Relaxed surfaces of NaZr6C2 (P-3m1)

Miller indices refer to the conventional cell with roughly a = 3.3 Å, c = 37.5 Å. A slab's termination, or an adsorbate's site, needn't be the most stable one. Unless it was free, the lattice is the bulk crystal's, which may come from another functional.

A (0001) slab (4 C, 2 Na and 12 Zr atoms, net moment 1.1 μB), relaxed in r2SCAN:
18
Lattice="3.3226 0 0 -1.6613 2.8774 0 0 0 50.235" pbc="T T F"
Na 1.661 0.959 7.566
Zr 0 1.918 10.554
Zr 0 0 12.974
Zr 0 1.918 15.743
C 0 0 17.008
Zr 1.661 0.959 18.267
Zr 0 0 21.158
C 1.661 0.959 22.415
Zr 0 1.918 23.672
Zr 1.661 0.959 26.563
C 0 1.918 27.82
Zr 0 0 29.077
Zr 0 1.918 31.968
C 0 0 33.227
Zr 1.661 0.959 34.492
Zr 0 0 37.261
Zr 1.661 0.959 39.681
Na 0 1.918 42.669
